Relaxed surfaces of BaCu2Ga2 (I4/mmm)

Miller indices refer to the conventional cell with roughly a = 4.3 Å, c = 10.4 Å. A slab's termination, or an adsorbate's site, needn't be the most stable one. Unless it was free, the lattice is the bulk crystal's, which may come from another functional.

A (103) slab (6 Ba, 12 Cu and 12 Ga atoms), relaxed in r2SCAN with the first 12 atoms held:
30
Lattice="4.3869 0 0 -2.1935 8.6479 0 0 0 31.4552" pbc="T T F"
Cu 2.193 5.461 12.17
Cu 0 3.792 13.593
Ga 0 1.453 14.231
Ba 0 7.281 14.304
Ga 2.193 4.461 14.378
Cu 2.193 2.123 15.016
Cu 0 0.454 16.439
Ga 2.193 6.763 17.077
Ga 2.193 1.123 17.224
Ba 0 3.943 17.151
Cu 0 7.433 17.862
Cu 2.193 5.763 19.286
Ba 2.193 5.555 8.542
Cu 2.193 1.949 8.625
Ga 0 2.974 8.977
Ga 0 8.204 9.035
Cu 0 0.58 9.191
Cu 0 6.78 11.031
Ga 0 4.44 11.256
Ga 2.193 7.774 11.302
Ba 2.193 1.845 11.686
Ba 0 0.732 19.77
Ga 2.193 3.451 20.153
Ga 0 6.785 20.2
Cu 0 4.445 20.424
Cu 2.193 1.996 22.264
Ga 0 3.021 22.42
Ga 0 8.25 22.478
Cu 0 0.627 22.83
Ba 2.193 5.67 22.914

A (001) slab (6 Ba, 12 Cu and 12 Ga atoms), relaxed in r2SCAN with the first 12 atoms held:
30
Lattice="6.2041 0 0 0 6.2041 0 0 0 32.6331" pbc="T T F"
Ba 3.102 0 13.511
Ba 0 3.102 13.511
Ga 0 0 15.285
Ga 3.102 3.102 15.285
Cu 1.551 1.551 16.317
Cu 4.653 1.551 16.317
Cu 1.551 4.653 16.317
Cu 4.653 4.653 16.317
Ga 3.102 0 17.348
Ga 0 3.102 17.348
Ba 0 0 19.122
Ba 3.102 3.102 19.122
Ba 0 0 8.234
Ga 3.102 0 9.689
Ga 0 3.102 9.714
Cu 1.652 1.643 10.722
Cu 4.552 1.643 10.722
Cu 1.652 4.561 10.722
Cu 4.552 4.561 10.722
Ga 0 0 11.617
Ga 3.102 3.102 11.972
Ga 3.102 0 20.661
Ga 0 3.102 21.016
Cu 1.652 1.459 21.911
Cu 4.552 1.459 21.911
Cu 1.652 4.745 21.911
Cu 4.552 4.745 21.911
Ga 0 0 22.919
Ga 3.102 3.102 22.944
Ba 0 3.102 24.399

A (105) slab (12 Ba, 24 Cu and 24 Ga atoms), relaxed in r2SCAN with the first 22 atoms held:
60
Lattice="8.7739 0 0 -2.1935 12.3194 0 0 0 27.7886" pbc="T T F"
Ba 2.193 4.508 11.896
Ba 6.58 4.508 11.896
Cu 0 9.692 12.396
Cu 4.387 9.692 12.396
Ga 0 7.269 12.476
Ga 4.387 7.269 12.476
Ga 2.193 10.162 13.314
Ga 6.58 10.162 13.314
Cu 2.193 7.739 13.395
Cu 6.58 7.739 13.395
Ba 2.193 0.603 13.894
Ba 6.58 0.603 13.894
Cu 0 5.786 14.394
Cu 4.387 5.786 14.394
Ga 0 3.364 14.474
Ga 4.387 3.364 14.474
Ga 2.193 6.256 15.312
Ga 6.58 6.256 15.312
Cu 2.193 3.833 15.393
Cu 6.58 3.833 15.393
Ba 0 9.017 15.892
Ba 4.387 9.017 15.892
Ba 0.038 0.145 8.122
Cu 2.239 4.942 8.783
Cu 6.628 4.945 8.789
Ga 2.314 2.555 8.871
Ga 6.585 2.557 8.919
Ga 4.426 5.939 8.954
Cu 4.445 3.595 9.084
Cu 0.064 3.419 9.234
Ga 0.048 5.809 9.184
Ba 2.22 8.411 9.847
Ba 6.623 8.306 9.943
Ga 4.464 10.882 10.343
Ga 0.015 10.916 10.364
Cu 2.102 0.92 10.648
Cu 6.607 0.875 10.661
Ga 4.368 1.696 10.671
Ga -0.036 1.851 11.256
Cu 2.251 11.631 11.282
Cu 6.61 11.677 11.348
Cu -0.029 1.848 16.44
Cu 4.33 1.894 16.507
Ga 6.616 11.674 16.532
Cu 2.167 0.331 17.128
Cu 6.672 0.286 17.14
Ga 2.212 11.829 17.117
Ga 2.117 2.643 17.446
Ga 6.566 2.609 17.425
Ba -0.043 5.219 17.846
Ba 4.361 5.114 17.942
Ga 6.533 7.716 18.605
Cu 6.516 10.106 18.555
Cu 2.135 9.93 18.705
Ga 2.155 7.586 18.834
Ga -0.004 10.968 18.869
Ga 4.266 10.97 18.918
Cu -0.048 8.58 19
Cu 4.342 8.584 19.005
Ba -0.038 1.06 19.667
